Relaxed structures from a DFT study of the Si vacancy at the 30° Shockley partial in Si (Fd-3m)

They can include metastable forms and reference structures, such as a clean host or a free molecule. Learned potentials proposed many of the starting structures, and made any amorphous part.

The defect in the dipole's cell (Si575, charge -1, net moment 1 μB), relaxed in r2SCAN:
575
Lattice="20.5541 -18.8822 0.9265 19.5229 18.8822 -0.7957 0 0 15.3992" pbc="T T T"
Si 11.989 9.041 -0.322
Si 27.573 9.809 -0.258
Si 16.5 5.895 -0.15
Si 25.387 6.67 -0.156
Si 25.363 9.017 -0.175
Si 14.222 9.844 -0.223
Si 14.235 12.223 -0.226
Si 16.554 3.537 -0.078
Si 23.176 5.883 -0.11
Si 18.727 6.672 -0.117
Si 18.705 9.03 -0.141
Si 20.931 9.808 -0.132
Si 20.937 12.166 -0.113
Si 23.159 12.948 -0.133
Si 16.485 12.976 -0.141
Si 16.532 15.338 -0.086
Si 23.192 15.305 -0.074
Si 21.024 2.743 -0.03
Si 23.232 3.53 -0.048
Si 18.78 16.117 -0.044
Si 12.384 -0.411 0.144
Si 18.926 -0.393 0.092
Si 14.557 0.392 0.075
Si 21.134 0.389 0.079
Si 19.052 -2.748 0.188
Si 12.424 -2.779 0.268
Si 25.76 -2.737 0.269
Si 28.087 -6.649 0.408
Si 10.289 -6.039 0.436
Si 10.286 -3.73 0.436
Si 30.318 -3.422 0.441
Si 30.316 -5.815 0.505
Si 8.051 -6.738 0.557
Si 5.878 -2.778 0.669
Si 32.582 -2.683 0.789
Si 5.954 -0.395 0.843
Si 3.79 0.41 0.926
Si 39.483 -0.392 1.01
Si 37.265 0.408 1.024
Si 32.752 -0.33 1.154
Si 4.063 2.766 1.153
Si 6.331 3.533 1.239
Si 6.376 5.899 1.317
Si 33.092 3.609 1.419
Si 33.122 5.945 1.474
Si 8.625 6.654 1.518
Si 28.7 6.711 1.633
Si 28.688 9.048 1.647
Si 10.872 9.852 1.577
Si 9.188 -0.625 1.717
Si 10.951 2.697 1.682
Si 30.882 2.883 1.681
Si 13.136 5.887 1.681
Si 15.35 9.049 1.718
Si 13.176 3.522 1.766
Si 26.542 3.552 1.829
Si 19.846 5.884 1.82
Si 26.502 5.901 1.766
Si 15.365 6.683 1.753
Si 22.065 6.664 1.816
Si 22.039 9.018 1.793
Si 17.585 9.821 1.774
Si 24.257 9.798 1.76
Si 24.254 12.147 1.776
Si 17.597 12.183 1.789
Si 19.83 12.961 1.815
Si 17.685 2.749 1.873
Si 24.347 2.749 1.886
Si 19.904 3.529 1.885
Si 19.877 15.319 1.875
Si 22.106 16.109 1.869
Si 15.607 -0.397 2.049
Si 22.267 -0.395 2.011
Si 28.795 -0.371 1.999
Si 11.248 0.369 2.039
Si 17.814 0.396 2.018
Si 24.465 0.396 1.992
Si 17.938 -16.117 2.069
Si 20.171 -15.323 2.059
Si 20.229 -12.964 2.14
Si 20.182 -3.532 2.122
Si 15.729 -2.752 2.133
Si 22.399 -2.749 2.132
Si 15.812 -12.161 2.196
Si 22.461 -12.178 2.162
Si 15.818 -9.812 2.227
Si 22.482 -9.818 2.196
Si 18.033 -9.026 2.191
Si 24.715 -9.037 2.245
Si 18.015 -6.672 2.182
Si 24.707 -6.674 2.228
Si 13.571 -5.908 2.244
Si 20.232 -5.887 2.174
Si 13.53 -3.553 2.195
Si 26.902 -3.52 2.233
Si 11.388 -9.073 2.349
Si 26.937 -5.884 2.308
Si 9.171 -2.886 2.328
Si 29.125 -2.696 2.313
Si 30.862 0.617 2.263
Si 29.199 -9.844 2.403
Si 11.376 -6.733 2.372
Si 31.443 -6.646 2.458
Si 6.946 -5.966 2.504
Si 6.962 -3.625 2.545
Si 33.692 -5.887 2.634
Si 33.735 -3.522 2.689
Si 7.256 0.365 2.693
Si 36.002 -2.762 2.785
Si 2.696 -0.401 2.829
Si 0.497 0.404 2.859
Si 36.264 -0.405 2.976
Si 34.1 0.405 3.006
Si 7.476 2.707 3.147
Si 34.19 2.773 3.284
Si 32.025 6.716 3.424
Si 9.747 3.436 3.536
Si 9.752 5.829 3.477
Si 11.989 9.038 3.53
Si 29.795 3.713 3.589
Si 29.787 6.02 3.571
Si 11.986 6.656 3.578
Si 14.229 9.822 3.636
Si 27.588 9.799 3.605
Si 14.25 12.189 3.644
Si 14.32 2.741 3.734
Si 16.493 5.896 3.7
Si 23.186 5.884 3.744
Si 18.722 6.672 3.733
Si 25.398 6.675 3.7
Si 18.702 9.031 3.706
Si 25.37 9.024 3.68
Si 20.929 9.812 3.717
Si 20.939 12.17 3.733
Si 16.492 12.962 3.72
Si 23.165 12.952 3.714
Si 21.033 2.746 3.825
Si 27.654 2.772 3.752
Si 16.546 3.535 3.775
Si 23.242 3.529 3.81
Si 16.546 15.321 3.783
Si 23.209 15.311 3.769
Si 18.787 16.11 3.817
Si 18.965 -0.39 3.942
Si 21.171 0.393 3.937
Si 27.702 0.406 3.912
Si 21.265 -16.114 3.975
Si 16.874 -15.31 4.025
Si 23.51 -15.321 4.009
Si 19.061 -2.745 4.038
Si 12.231 -0.427 4.05
Si 25.53 -0.393 3.959
Si 14.446 0.39 3.956
Si 16.912 -12.955 4.101
Si 23.571 -12.961 4.089
Si 19.132 -12.17 4.077
Si 19.143 -9.813 4.111
Si 21.367 -9.03 4.118
Si 21.351 -6.673 4.108
Si 16.903 -5.89 4.108
Si 23.576 -5.893 4.139
Si 16.852 -3.536 4.059
Si 23.529 -3.536 4.08
Si 12.417 -2.775 4.126
Si 25.749 -2.742 4.125
Si 25.814 -12.185 4.158
Si 12.507 -9.836 4.247
Si 25.841 -9.817 4.184
Si 14.712 -9.03 4.163
Si 14.694 -6.68 4.157
Si 28.082 -9.035 4.301
Si 28.091 -6.654 4.256
Si 10.246 -5.92 4.295
Si 10.226 -3.557 4.3
Si 30.341 -3.444 4.292
Si 8.048 -6.735 4.416
Si 30.329 -5.832 4.35
Si 5.916 -2.797 4.511
Si 32.632 -2.729 4.616
Si 6.123 -0.432 4.626
Si 3.912 0.392 4.722
Si 30.939 0.607 4.718
Si 33.005 -0.396 4.921
Si 39.495 -0.402 4.915
Si 37.308 0.403 4.956
Si 4.077 2.756 4.991
Si 6.341 3.521 5.071
Si 33.134 3.613 5.243
Si 6.382 5.89 5.158
Si 33.139 5.949 5.321
Si 30.941 2.849 5.413
Si 8.628 6.65 5.363
Si 10.872 9.85 5.429
Si 10.922 2.683 5.547
Si 13.125 5.877 5.536
Si 28.714 6.696 5.549
Si 28.695 9.038 5.528
Si 13.159 3.507 5.621
Si 26.509 5.893 5.624
Si 15.359 6.671 5.61
Si 15.35 9.037 5.579
Si 22.037 9.019 5.642
Si 17.586 9.812 5.628
Si 24.254 9.799 5.612
Si 24.247 12.147 5.631
Si 17.605 12.172 5.645
Si 24.363 2.744 5.746
Si 17.687 2.752 5.72
Si 19.905 3.532 5.734
Si 26.563 3.541 5.686
Si 19.846 5.887 5.668
Si 22.065 6.666 5.665
Si 19.837 12.956 5.667
Si 19.889 15.314 5.727
Si 22.119 16.109 5.714
Si 29.012 -0.346 5.757
Si 17.835 0.398 5.844
Si 17.954 -16.112 5.931
Si 20.18 -15.314 5.919
Si 15.638 -0.397 5.858
Si 22.279 -0.394 5.894
Si 24.486 0.392 5.898
Si 20.234 -12.957 5.995
Si 15.825 -12.154 6.044
Si 22.464 -12.17 6.015
Si 22.486 -9.81 6.047
Si 18.038 -9.022 6.043
Si 18.016 -6.669 6.036
Si 20.233 -5.885 6.028
Si 13.536 -3.556 6.044
Si 20.182 -3.53 5.976
Si 15.734 -2.752 5.976
Si 22.4 -2.749 5.989
Si 11.09 0.35 5.989
Si 15.823 -9.806 6.079
Si 24.72 -9.029 6.097
Si 24.717 -6.665 6.078
Si 13.577 -5.909 6.088
Si 26.924 -3.505 6.08
Si 29.161 -2.685 6.15
Si 11.389 -9.072 6.18
Si 11.379 -6.735 6.176
Si 26.951 -5.873 6.154
Si 29.199 -9.848 6.252
Si 31.442 -6.648 6.316
Si 9.143 -2.876 6.306
Si 6.938 -5.968 6.364
Si 6.942 -3.628 6.426
Si 33.693 -5.9 6.49
Si 33.742 -3.539 6.548
Si 36 -2.762 6.643
Si 2.777 -0.403 6.638
Si 7.085 0.393 6.644
Si 0.587 0.403 6.688
Si 36.19 -0.398 6.869
Si 34.003 0.436 6.902
Si 9.138 -0.621 6.957
Si 7.444 2.725 7.017
Si 34.172 2.79 7.145
Si 9.743 5.835 7.332
Si 32.036 6.71 7.276
Si 9.73 3.445 7.392
Si 29.856 5.857 7.43
Si 11.981 6.659 7.431
Si 11.987 9.041 7.383
Si 29.902 3.481 7.466
Si 25.392 6.667 7.55
Si 25.365 9.016 7.527
Si 14.227 9.826 7.493
Si 27.578 9.801 7.46
Si 14.248 12.197 7.507
Si 14.332 2.741 7.58
Si 27.691 2.758 7.608
Si 16.551 3.539 7.624
Si 16.498 5.897 7.552
Si 23.181 5.881 7.594
Si 18.725 6.674 7.584
Si 18.703 9.031 7.561
Si 20.929 9.81 7.569
Si 20.935 12.168 7.589
Si 16.495 12.96 7.569
Si 23.156 12.951 7.569
Si 16.552 15.318 7.634
Si 23.19 15.308 7.628
Si 21.03 2.743 7.673
Si 23.24 3.527 7.659
Si 18.797 16.112 7.666
Si 21.286 -16.112 7.824
Si 12.379 -0.411 7.844
Si 18.934 -0.392 7.801
Si 25.713 -0.386 7.801
Si 14.551 0.392 7.775
Si 21.147 0.39 7.797
Si 27.954 0.423 7.757
Si 16.87 -15.312 7.881
Si 23.526 -15.321 7.852
Si 23.579 -12.96 7.935
Si 19.133 -12.168 7.93
Si 16.846 -3.534 7.911
Si 23.545 -3.526 7.929
Si 19.056 -2.746 7.891
Si 16.912 -12.956 7.955
Si 25.822 -12.188 8.004
Si 19.147 -9.811 7.963
Si 25.845 -9.818 8.032
Si 14.708 -9.035 8.016
Si 21.371 -9.026 7.97
Si 14.684 -6.684 8.011
Si 21.36 -6.667 7.958
Si 16.895 -5.889 7.961
Si 23.587 -5.885 7.988
Si 12.422 -2.78 7.968
Si 25.775 -2.74 7.975
Si 12.495 -9.826 8.098
Si 28.091 -6.651 8.108
Si 10.288 -6.039 8.139
Si 10.283 -3.729 8.137
Si 28.084 -9.033 8.15
Si 30.325 -5.819 8.205
Si 30.336 -3.426 8.152
Si 8.052 -6.744 8.266
Si 5.876 -2.775 8.369
Si 32.626 -2.726 8.461
Si 5.947 -0.392 8.543
Si 3.782 0.411 8.628
Si 39.562 -0.403 8.735
Si 32.939 -0.396 8.811
Si 37.377 0.402 8.77
Si 4.061 2.767 8.854
Si 6.33 3.533 8.939
Si 6.375 5.899 9.018
Si 33.135 3.603 9.129
Si 33.139 5.94 9.178
Si 8.624 6.656 9.219
Si 10.871 9.859 9.281
Si 9.183 -0.624 9.414
Si 10.949 2.697 9.381
Si 13.134 5.887 9.382
Si 28.731 6.658 9.362
Si 15.351 9.044 9.432
Si 28.702 9.011 9.356
Si 30.979 2.766 9.451
Si 13.173 3.522 9.466
Si 26.569 3.538 9.529
Si 19.844 5.885 9.519
Si 26.517 5.887 9.462
Si 15.364 6.679 9.46
Si 22.063 6.665 9.514
Si 22.038 9.019 9.492
Si 17.585 9.819 9.481
Si 24.255 9.798 9.459
Si 24.253 12.147 9.476
Si 17.599 12.179 9.502
Si 19.832 12.959 9.522
Si 17.684 2.749 9.572
Si 24.371 2.741 9.584
Si 19.902 3.529 9.583
Si 19.881 15.316 9.587
Si 22.108 16.11 9.576
Si 15.601 -0.398 9.748
Si 22.322 -0.392 9.713
Si 11.243 0.369 9.738
Si 17.808 0.395 9.716
Si 24.547 0.391 9.708
Si 17.961 -16.113 9.782
Si 20.186 -15.316 9.766
Si 20.238 -12.958 9.845
Si 20.191 -3.528 9.823
Si 15.727 -2.753 9.833
Si 22.412 -2.746 9.836
Si 29 -0.342 9.804
Si 15.825 -12.159 9.9
Si 22.468 -12.174 9.864
Si 15.824 -9.81 9.929
Si 22.487 -9.813 9.897
Si 18.039 -9.023 9.892
Si 24.72 -9.032 9.946
Si 18.02 -6.669 9.882
Si 24.714 -6.668 9.929
Si 13.57 -5.91 9.945
Si 20.238 -5.883 9.875
Si 13.528 -3.555 9.895
Si 26.919 -3.514 9.936
Si 26.946 -5.878 10.008
Si 9.169 -2.884 10.027
Si 29.145 -2.694 10.028
Si 29.198 -9.842 10.106
Si 11.388 -9.075 10.054
Si 11.375 -6.735 10.073
Si 31.179 0.488 10.092
Si 31.439 -6.636 10.171
Si 6.944 -5.962 10.204
Si 6.961 -3.622 10.245
Si 33.686 -5.871 10.348
Si 33.716 -3.498 10.408
Si 7.252 0.367 10.393
Si 36.002 -2.765 10.488
Si 2.71 -0.402 10.549
Si 0.517 0.402 10.593
Si 36.338 -0.422 10.696
Si 34.189 0.386 10.681
Si 7.476 2.708 10.847
Si 34.203 2.758 11
Si 32.025 6.697 11.127
Si 9.746 3.437 11.236
Si 9.751 5.83 11.178
Si 11.987 9.042 11.232
Si 29.822 5.91 11.294
Si 11.986 6.659 11.279
Si 14.223 9.834 11.343
Si 27.588 9.796 11.294
Si 14.319 2.74 11.432
Si 29.863 3.569 11.372
Si 16.493 5.892 11.402
Si 23.187 5.881 11.437
Si 18.721 6.671 11.433
Si 25.4 6.669 11.391
Si 18.704 9.029 11.409
Si 25.371 9.019 11.373
Si 20.929 9.811 11.418
Si 14.238 12.209 11.356
Si 20.941 12.169 11.437
Si 16.484 12.969 11.427
Si 23.166 12.951 11.415
Si 21.035 2.744 11.517
Si 27.671 2.768 11.456
Si 16.545 3.532 11.474
Si 23.245 3.527 11.5
Si 16.531 15.329 11.494
Si 23.212 15.31 11.473
Si 18.776 16.111 11.523
Si 18.966 -0.392 11.63
Si 21.174 0.391 11.618
Si 21.271 -16.112 11.684
Si 16.879 -15.308 11.736
Si 23.514 -15.319 11.713
Si 19.06 -2.747 11.736
Si 12.228 -0.428 11.748
Si 25.649 -0.379 11.679
Si 14.442 0.389 11.654
Si 27.854 0.431 11.7
Si 16.917 -12.956 11.808
Si 23.573 -12.959 11.792
Si 19.135 -12.167 11.78
Si 19.147 -9.811 11.813
Si 21.371 -9.025 11.819
Si 21.358 -6.667 11.809
Si 16.902 -5.893 11.808
Si 23.586 -5.884 11.84
Si 16.852 -3.539 11.757
Si 23.549 -3.525 11.782
Si 12.416 -2.775 11.825
Si 25.776 -2.731 11.834
Si 25.815 -12.183 11.86
Si 12.505 -9.851 11.947
Si 25.841 -9.815 11.886
Si 14.709 -9.039 11.864
Si 14.692 -6.687 11.857
Si 28.078 -9.032 12.004
Si 28.083 -6.652 11.963
Si 10.245 -5.919 11.994
Si 10.225 -3.557 11.999
Si 30.308 -3.436 12.017
Si 8.048 -6.737 12.11
Si 30.31 -5.822 12.063
Si 5.918 -2.794 12.212
Si 32.534 -2.591 12.256
Si 6.129 -0.43 12.332
Si 32.559 -0.158 12.264
Si 3.92 0.393 12.435
Si 39.482 -0.404 12.642
Si 37.289 0.405 12.69
Si 4.081 2.758 12.694
Si 6.344 3.523 12.773
Si 33.01 3.523 12.94
Si 6.384 5.892 12.859
Si 33.108 5.881 13.014
Si 8.629 6.654 13.064
Si 10.871 9.857 13.129
Si 30.867 2.502 13.206
Si 10.924 2.683 13.246
Si 13.126 5.876 13.234
Si 28.71 6.691 13.22
Si 28.693 9.033 13.21
Si 13.16 3.507 13.32
Si 26.504 5.892 13.317
Si 15.359 6.672 13.309
Si 15.35 9.038 13.276
Si 22.038 9.017 13.339
Si 17.586 9.814 13.328
Si 24.255 9.796 13.307
Si 24.25 12.144 13.329
Si 17.603 12.175 13.345
Si 17.688 2.749 13.417
Si 24.355 2.746 13.437
Si 19.905 3.53 13.428
Si 26.553 3.542 13.38
Si 19.847 5.885 13.365
Si 22.065 6.664 13.358
Si 19.836 12.957 13.368
Si 19.886 15.315 13.427
Si 22.118 16.108 13.415
Si 17.835 0.396 13.534
Si 17.951 -16.111 13.639
Si 20.179 -15.314 13.624
Si 15.637 -0.398 13.552
Si 22.268 -0.397 13.57
Si 29.202 -0.143 13.598
Si 24.47 0.392 13.56
Si 20.234 -12.956 13.698
Si 15.794 -12.185 13.743
Si 22.464 -12.167 13.717
Si 22.489 -9.806 13.748
Si 18.027 -9.034 13.742
Si 18.011 -6.678 13.735
Si 20.229 -5.891 13.726
Si 13.535 -3.558 13.742
Si 20.18 -3.534 13.673
Si 15.733 -2.753 13.674
Si 22.398 -2.751 13.684
Si 11.094 0.35 13.689
Si 15.81 -9.829 13.778
Si 24.723 -9.02 13.798
Si 24.726 -6.653 13.78
Si 13.575 -5.912 13.786
Si 26.962 -3.464 13.788
Si 11.387 -9.076 13.875
Si 11.379 -6.738 13.873
Si 26.959 -5.844 13.858
Si 29.184 -2.556 13.869
Si 29.199 -9.844 13.953
Si 31.432 -6.64 14.015
Si 9.145 -2.876 14.005
Si 6.939 -5.966 14.056
Si 6.945 -3.627 14.122
Si 33.659 -5.823 14.17
Si 33.675 -3.426 14.214
Si 35.952 -2.729 14.331
Si 2.773 -0.404 14.346
Si 7.094 0.394 14.346
Si 0.579 0.402 14.399
Si 35.979 -0.354 14.512
Si 33.692 0.471 14.487
Si 9.144 -0.622 14.659
Si 7.448 2.726 14.717
Si 34.113 2.781 14.838
Si 9.745 5.836 15.031
Si 32.019 6.697 14.961
Si 9.733 3.446 15.092
Si 29.846 3.527 15.095
Si 29.822 5.885 15.113
Si 11.983 6.659 15.129
Si 14.334 2.74 15.279
Si 27.651 2.763 15.314
Si 27.806 0.412 15.399
Si 21.285 -16.113 15.525
Si 25.608 -0.387 15.489
Si 16.828 -15.326 15.574
Si 23.526 -15.321 15.553
Si 23.579 -12.96 15.634
Si 19.117 -12.177 15.628
Si 16.844 -3.536 15.609
Si 23.537 -3.532 15.626
Si 16.893 -12.968 15.651
Si 25.821 -12.188 15.704
Si 19.139 -9.819 15.661
Si 25.844 -9.818 15.731
Si 14.702 -9.04 15.712
Si 21.364 -9.032 15.668
Si 14.682 -6.688 15.708
Si 21.353 -6.674 15.656
Si 16.892 -5.892 15.658
Si 23.579 -5.889 15.687
Si 12.491 -9.836 15.792
Si 28.081 -9.031 15.85
